Relaxed structures from a DFT study of C at the asymmetric 70° grain boundary (10 -6 -4 1)/(8 -6 -2 -9) in hcp Ru

They can include metastable forms and reference structures, such as a clean host or a free molecule. Learned potentials proposed many of the starting structures, and made any amorphous part.

A form of the boundary (C8Ru236), relaxed in r2SCAN:
244
Lattice="9.7382 0 -0.0019 4.1066 10.3436 -0.0023 5.7836 -1.0732 32.4594" pbc="T T T"
Ru 10.289 10.172 0.022
Ru 6.545 8.143 0.293
Ru 3.92 8.483 0.258
Ru 9.918 6.449 0.519
Ru 2.8 6.111 0.559
Ru 8.8 4.073 0.82
Ru 6.179 4.411 0.774
Ru 2.429 2.373 1.038
Ru 5.053 2.038 1.086
Ru 8.424 0.345 1.319
Ru 1.306 0.006 1.366
Ru 11.412 8.318 1.647
Ru 8.789 8.66 1.596
Ru 7.675 6.29 1.898
Ru 5.048 6.629 1.859
Ru 3.93 4.245 2.144
Ru 11.047 4.592 2.117
Ru 9.922 2.207 2.423
Ru 7.306 2.551 2.38
Ru 6.176 0.178 2.716
Ru 3.552 0.519 2.653
Ru 13.655 8.845 2.948
Ru 6.538 8.492 2.986
Ru 12.542 6.471 3.249
Ru 9.912 6.814 3.227
Ru 6.186 4.772 3.44
Ru 8.799 4.427 3.486
Ru 5.065 2.377 3.746
Ru 2.437 2.717 3.71
Ru 8.412 0.696 4.033
Ru 1.307 0.358 4.074
Ru 11.4 8.686 4.34
Ru 8.787 9.024 4.301
Ru 5.042 6.99 4.547
Ru 7.66 6.664 4.585
Ru 3.941 4.597 4.775
Ru 11.055 4.928 4.779
Ru 9.938 2.561 5.059
Ru 7.314 2.885 5.078
Ru 6.172 0.523 5.412
Ru 3.558 0.859 5.373
Ru 6.515 8.864 5.636
Ru 13.616 9.189 5.671
Ru 12.513 6.826 5.875
Ru 9.917 7.134 5.857
Ru 8.849 4.742 6.121
Ru 6.234 5.114 6.11
Ru 5.066 2.771 6.364
Ru 2.451 3.053 6.38
Ru 8.386 1.054 6.715
Ru 10.979 0.675 6.797
Ru 8.786 9.362 6.992
Ru 5.024 7.366 7.242
Ru 11.364 8.964 7.196
Ru 4.019 4.958 7.289
Ru 7.58 7.086 7.29
Ru 11.14 5.363 7.527
Ru 9.955 2.927 7.603
Ru 7.305 3.299 7.744
C 14.242 9.261 7.826
Ru 3.555 1.236 8.037
C 11.637 7.206 8.083
Ru 6.162 0.928 8.158
Ru 6.519 9.258 8.499
Ru 8.753 5.339 8.556
Ru 4.972 3.205 8.845
Ru 6.076 5.566 8.831
C 8.55 8.38 8.792
Ru 12.041 3.187 9.132
Ru 12.99 8.05 9.258
Ru 9.808 0.191 9.378
Ru 13.172 5.428 9.609
Ru 10.271 7.649 9.613
C 2.79 0.447 9.917
Ru 9.342 2.753 9.856
Ru 7.282 -0.272 10.098
Ru 10.607 5.09 10.157
Ru 7.607 7.216 10.249
Ru 6.837 2.338 10.268
Ru 8.683 9.672 10.48
Ru 4.105 1.921 10.74
Ru 7.854 4.666 10.696
Ru 4.997 6.93 10.984
Ru 11.274 1.553 11.146
Ru 5.315 4.316 11.125
Ru 6.066 9.308 11.229
Ru 12.417 3.94 11.62
Ru 12.08 6.622 11.572
Ru 8.711 1.177 11.781
Ru 13.217 8.944 11.754
Ru 9.419 6.259 12.089
Ru 9.821 3.594 12.2
Ru 10.545 8.605 12.226
Ru 6.07 0.82 12.26
Ru 7.19 3.19 12.733
Ru 6.798 5.847 12.657
Ru 7.92 8.226 12.809
Ru 3.455 0.459 12.859
Ru 13.927 5.511 13.139
Ru 4.572 2.823 13.206
Ru 10.562 0.11 13.373
Ru 15.053 7.872 13.414
Ru 11.688 2.472 13.721
Ru 11.315 5.131 13.695
Ru 7.935 -0.259 13.907
Ru 12.432 7.51 13.965
Ru 8.689 4.747 14.221
Ru 9.067 2.09 14.258
Ru 9.422 9.705 14.422
Ru 9.813 7.126 14.503
Ru 6.435 1.724 14.782
Ru 6.062 4.368 14.76
Ru 6.814 9.353 14.983
Ru 7.191 6.769 15.053
Ru 3.825 1.365 15.316
Ru 13.183 3.989 15.274
Ru 13.928 9.001 15.534
Ru 14.306 6.39 15.577
Ru 10.561 3.624 15.814
Ru 10.937 1.003 15.856
Ru 11.688 6.016 16.114
Ru 11.305 8.629 16.067
Ru 7.934 3.25 16.345
Ru 8.317 0.636 16.391
Ru 9.062 5.642 16.644
Ru 8.685 8.263 16.602
Ru 5.694 0.265 16.925
Ru 5.316 2.876 16.881
Ru 15.798 7.9 17.143
Ru 6.439 5.276 17.184
Ru 12.431 2.497 17.406
Ru 12.808 -0.087 17.476
Ru 13.56 4.898 17.699
Ru 13.187 7.542 17.677
Ru 10.2 -0.439 18.036
Ru 9.809 2.14 17.955
Ru 10.933 4.519 18.238
Ru 10.555 7.175 18.2
Ru 7.19 1.756 18.494
Ru 11.687 9.524 18.551
Ru 7.934 6.793 18.737
Ru 8.308 4.134 18.764
Ru 4.569 1.394 19.044
Ru 9.06 9.156 19.086
Ru 5.695 3.755 19.32
Ru 15.05 6.442 19.253
Ru 11.702 1.04 19.649
Ru 16.167 8.807 19.6
Ru 12.432 6.075 19.725
Ru 12.824 3.418 19.802
Ru 9.078 0.661 20.232
Ru 13.552 8.446 20.198
Ru 9.801 5.671 20.258
Ru 10.203 3.006 20.37
Ru 6.405 0.322 20.704
Ru 10.911 8.088 20.677
Ru 7.205 5.326 20.838
Ru 7.542 2.643 20.886
Ru 13.557 -0.043 21.229
Ru 14.307 4.949 21.333
Ru 8.348 7.712 21.313
Ru 14.625 2.335 21.475
Ru 15.517 7.344 21.719
Ru 11.768 4.599 21.763
Ru 10.939 -0.407 21.979
Ru 12.015 2.05 22.209
Ru 12.785 6.927 22.191
Ru 9.015 4.175 22.301
Ru 12.34 9.537 22.361
C 16.832 8.818 22.542
Ru 10.28 6.513 22.602
Ru 9.351 1.617 22.845
Ru 6.45 3.837 22.85
Ru 9.815 9.075 23.08
Ru 6.633 1.215 23.2
Ru 7.581 6.078 23.327
Ru 13.546 3.699 23.627
Ru 14.65 6.06 23.613
C 11.072 0.886 23.666
Ru 10.869 3.927 23.903
Ru 13.103 0.008 23.959
Ru 13.46 8.338 24.3
C 7.985 2.059 24.375
Ru 16.067 8.029 24.421
C 5.38 0.004 24.632
Ru 12.317 5.967 24.714
Ru 8.482 3.902 24.931
Ru 9.668 6.339 24.856
Ru 14.598 1.899 25.216
Ru 12.042 2.18 25.168
Ru 15.603 4.308 25.169
Ru 8.258 0.302 25.262
Ru 10.836 -0.097 25.467
Ru 11.236 8.212 25.743
Ru 8.643 8.591 25.662
Ru 17.171 6.212 26.079
Ru 14.556 6.495 26.094
Ru 13.389 4.152 26.348
Ru 10.773 4.524 26.337
Ru 9.705 2.131 26.602
Ru 7.109 2.439 26.583
Ru 6.006 0.077 26.788
Ru 13.107 0.402 26.822
Ru 13.45 8.743 27.047
Ru 16.064 8.407 27.085
Ru 12.308 6.38 27.38
Ru 9.684 6.705 27.399
Ru 8.567 4.337 27.68
Ru 15.681 4.668 27.684
Ru 14.58 2.275 27.912
Ru 11.962 2.601 27.874
Ru 8.222 0.579 28.118
Ru 10.835 0.241 28.158
Ru 11.21 8.57 28.425
Ru 18.315 8.907 28.385
Ru 17.185 6.548 28.749
Ru 14.557 6.888 28.712
Ru 13.436 4.494 29.018
Ru 10.823 4.838 28.972
Ru 9.71 2.452 29.232
Ru 7.08 2.794 29.21
Ru 5.968 0.421 29.51
Ru 13.084 0.774 29.472
Ru 13.446 9.088 29.743
Ru 16.07 8.747 29.806
Ru 9.7 7.058 30.035
Ru 12.316 6.714 30.079
Ru 8.575 4.674 30.341
Ru 15.692 5.02 30.315
Ru 14.574 2.637 30.599
Ru 11.947 2.975 30.56
Ru 8.21 0.948 30.812
Ru 10.833 0.606 30.862
Ru 11.198 8.921 31.139
Ru 18.316 9.26 31.092
Ru 17.193 6.893 31.421
Ru 14.569 7.228 31.373
Ru 10.822 5.192 31.638
Ru 13.443 4.854 31.685
Ru 9.704 2.817 31.939
Ru 16.822 3.155 31.899
Ru 15.703 0.782 32.201
Ru 13.077 1.123 32.165
Ru 9.333 -0.906 32.437

A form of the boundary (C8Ru236), relaxed in r2SCAN:
244
Lattice="9.7382 0 0.0008 4.1066 10.3436 -0.0075 5.7055 -1.0635 32.4716" pbc="T T T"
Ru 10.289 10.172 0.018
Ru 6.546 8.143 0.295
Ru 3.919 8.484 0.258
Ru 9.918 6.448 0.52
Ru 2.799 6.111 0.558
Ru 8.8 4.073 0.819
Ru 6.179 4.411 0.775
Ru 2.431 2.373 1.037
Ru 5.055 2.038 1.09
Ru 8.425 0.347 1.321
Ru 1.307 0.006 1.369
Ru 11.412 8.317 1.646
Ru 8.79 8.658 1.594
Ru 7.675 6.289 1.901
Ru 5.046 6.628 1.856
Ru 3.93 4.246 2.143
Ru 11.045 4.594 2.118
Ru 9.925 2.21 2.42
Ru 7.308 2.551 2.382
Ru 6.173 0.177 2.708
Ru 3.554 0.519 2.657
Ru 6.538 8.492 2.982
Ru 13.654 8.845 2.955
Ru 9.912 6.816 3.226
Ru 12.541 6.47 3.252
Ru 6.186 4.771 3.441
Ru 8.798 4.427 3.49
Ru 2.439 2.716 3.71
Ru 5.071 2.38 3.75
Ru 8.409 0.693 4.006
Ru 1.306 0.357 4.077
Ru 11.397 8.693 4.349
Ru 8.78 9.025 4.31
Ru 5.044 6.993 4.544
Ru 7.66 6.665 4.58
Ru 3.944 4.598 4.774
Ru 11.062 4.923 4.775
Ru 9.939 2.544 5.067
Ru 7.319 2.89 5.088
Ru 6.182 0.525 5.394
Ru 3.567 0.856 5.379
Ru 6.506 8.864 5.637
Ru 13.616 9.198 5.686
Ru 12.512 6.83 5.855
Ru 9.909 7.127 5.87
Ru 8.863 4.744 6.115
Ru 6.245 5.134 6.12
Ru 5.072 2.781 6.373
Ru 2.459 3.044 6.379
Ru 10.993 0.678 6.785
Ru 8.389 1.064 6.763
Ru 8.773 9.352 6.971
Ru 5.016 7.364 7.232
Ru 11.308 8.926 7.189
Ru 4.017 4.964 7.286
Ru 7.6 7.099 7.298
Ru 11.148 5.367 7.51
Ru 9.978 2.969 7.593
Ru 7.298 3.345 7.756
C 14.277 9.255 7.85
Ru 6.111 0.907 8.07
Ru 3.507 1.173 8.087
C 11.45 7.217 8.189
Ru 8.744 5.417 8.547
Ru 6.529 9.168 8.497
Ru 4.92 3.21 8.844
Ru 6.067 5.58 8.845
C 8.023 1.247 8.853
Ru 12.02 3.175 9.14
Ru 12.937 8.01 9.255
Ru 9.722 0.174 9.365
Ru 13.141 5.412 9.605
Ru 10.208 7.645 9.736
C 2.824 0.378 9.927
Ru 9.32 2.74 9.851
Ru 10.582 5.077 10.144
Ru 7.212 -0.317 10.17
Ru 6.777 2.292 10.281
Ru 7.554 7.232 10.304
Ru 8.646 9.665 10.526
Ru 7.822 4.664 10.669
Ru 4.073 1.948 10.751
Ru 4.947 6.926 10.993
Ru 11.241 1.532 11.138
Ru 5.288 4.313 11.126
Ru 6.045 9.29 11.221
Ru 12.389 3.934 11.627
Ru 12.023 6.63 11.554
Ru 13.178 8.946 11.741
Ru 8.679 1.193 11.831
Ru 9.387 6.257 12.068
Ru 9.791 3.598 12.201
Ru 6.028 0.82 12.295
Ru 10.503 8.601 12.284
Ru 6.779 5.86 12.63
Ru 7.155 3.193 12.733
Ru 7.894 8.227 12.822
Ru 3.423 0.451 12.858
Ru 13.898 5.502 13.141
Ru 4.538 2.825 13.215
Ru 10.528 0.101 13.379
Ru 15.016 7.862 13.422
Ru 11.658 2.463 13.724
Ru 11.284 5.123 13.701
Ru 7.902 -0.263 13.92
Ru 12.401 7.501 13.962
Ru 8.654 4.738 14.234
Ru 9.036 2.086 14.266
Ru 9.384 9.703 14.445
Ru 9.775 7.117 14.503
Ru 6.402 1.724 14.795
Ru 6.03 4.364 14.763
Ru 6.779 9.351 14.987
Ru 7.154 6.759 15.053
Ru 3.788 1.366 15.325
Ru 13.144 3.984 15.279
Ru 13.895 8.994 15.54
Ru 14.269 6.381 15.581
Ru 10.526 3.62 15.816
Ru 10.903 0.999 15.861
Ru 11.652 6.011 16.124
Ru 11.27 8.623 16.073
Ru 7.901 3.244 16.347
Ru 8.283 0.632 16.399
Ru 8.65 8.256 16.61
Ru 9.027 5.635 16.655
Ru 5.658 0.262 16.932
Ru 5.284 2.874 16.89
Ru 15.765 7.889 17.146
Ru 6.409 5.272 17.192
Ru 12.399 2.497 17.418
Ru 12.774 -0.096 17.484
Ru 13.523 4.892 17.708
Ru 13.151 7.532 17.676
Ru 10.169 -0.448 18.026
Ru 9.778 2.138 17.968
Ru 10.899 4.517 18.237
Ru 10.517 7.169 18.205
Ru 7.152 1.754 18.509
Ru 11.651 9.519 18.551
Ru 7.895 6.793 18.748
Ru 8.269 4.132 18.77
Ru 4.537 1.393 19.05
Ru 9.025 9.155 19.092
Ru 5.655 3.753 19.33
Ru 15.015 6.43 19.256
Ru 11.659 1.028 19.649
Ru 16.13 8.804 19.614
Ru 12.398 6.063 19.738
Ru 12.774 3.396 19.841
Ru 9.051 0.655 20.187
Ru 13.525 8.436 20.176
Ru 9.762 5.657 20.27
Ru 10.166 2.998 20.403
Ru 10.874 8.062 20.641
Ru 6.375 0.31 20.73
Ru 7.164 5.321 20.844
Ru 7.53 2.625 20.917
Ru 13.508 -0.035 21.25
Ru 14.265 4.942 21.346
Ru 8.312 7.724 21.333
Ru 14.606 2.329 21.478
Ru 15.48 7.308 21.72
Ru 11.731 4.591 21.802
Ru 10.907 -0.409 21.945
Ru 11.999 2.024 22.167
Ru 12.776 6.963 22.191
Ru 8.971 4.178 22.327
Ru 12.341 9.573 22.301
C 16.729 8.877 22.545
Ru 10.233 6.515 22.621
Ru 9.345 1.611 22.736
Ru 6.412 3.843 22.867
Ru 9.831 9.082 23.107
Ru 6.616 1.246 23.217
Ru 7.533 6.081 23.331
Ru 13.486 3.675 23.626
Ru 14.633 6.045 23.627
C 11.53 8.008 23.618
Ru 10.809 3.838 23.924
Ru 13.024 0.087 23.974
C 8.103 2.038 24.282
Ru 16.046 8.082 24.384
Ru 13.442 8.348 24.401
C 5.276 0 24.621
Ru 12.255 5.91 24.715
Ru 9.575 6.286 24.878
Ru 8.405 3.889 24.961
Ru 14.537 1.891 25.24
Ru 11.953 2.156 25.173
Ru 15.536 4.291 25.186
Ru 8.245 0.33 25.282
Ru 10.78 -0.097 25.5
Ru 11.164 8.191 25.708
Ru 8.56 8.577 25.686
Ru 17.094 6.212 26.093
Ru 14.481 6.475 26.098
Ru 13.308 4.122 26.351
Ru 10.69 4.511 26.356
Ru 9.644 2.128 26.601
Ru 7.041 2.426 26.617
Ru 5.937 0.057 26.785
Ru 13.047 0.391 26.834
Ru 15.986 8.399 27.093
Ru 13.371 8.73 27.077
Ru 12.234 6.365 27.383
Ru 9.614 6.711 27.404
Ru 8.491 4.332 27.696
Ru 15.609 4.657 27.698
Ru 14.509 2.262 27.927
Ru 11.893 2.591 27.891
Ru 8.156 0.563 28.122
Ru 10.773 0.23 28.161
Ru 18.247 8.899 28.394
Ru 11.144 8.562 28.466
Ru 14.482 6.875 28.721
Ru 17.114 6.539 28.761
Ru 13.367 4.484 29.03
Ru 10.755 4.828 28.981
Ru 9.641 2.439 29.245
Ru 7.012 2.785 29.219
Ru 5.899 0.411 29.516
Ru 13.015 0.764 29.489
Ru 16 8.737 29.814
Ru 13.38 9.078 29.763
Ru 12.245 6.705 30.089
Ru 9.628 7.045 30.051
Ru 15.623 5.009 30.328
Ru 8.508 4.662 30.354
Ru 14.507 2.627 30.615
Ru 11.878 2.966 30.57
Ru 8.141 0.938 30.825
Ru 10.763 0.597 30.877
Ru 18.246 9.249 31.102
Ru 11.128 8.909 31.15
Ru 17.122 6.882 31.434
Ru 14.498 7.218 31.382
Ru 13.374 4.844 31.696
Ru 10.753 5.182 31.652
Ru 16.754 3.144 31.913
Ru 9.635 2.807 31.952
Ru 15.634 0.771 32.213
Ru 13.007 1.112 32.176
Ru 9.264 -0.916 32.453
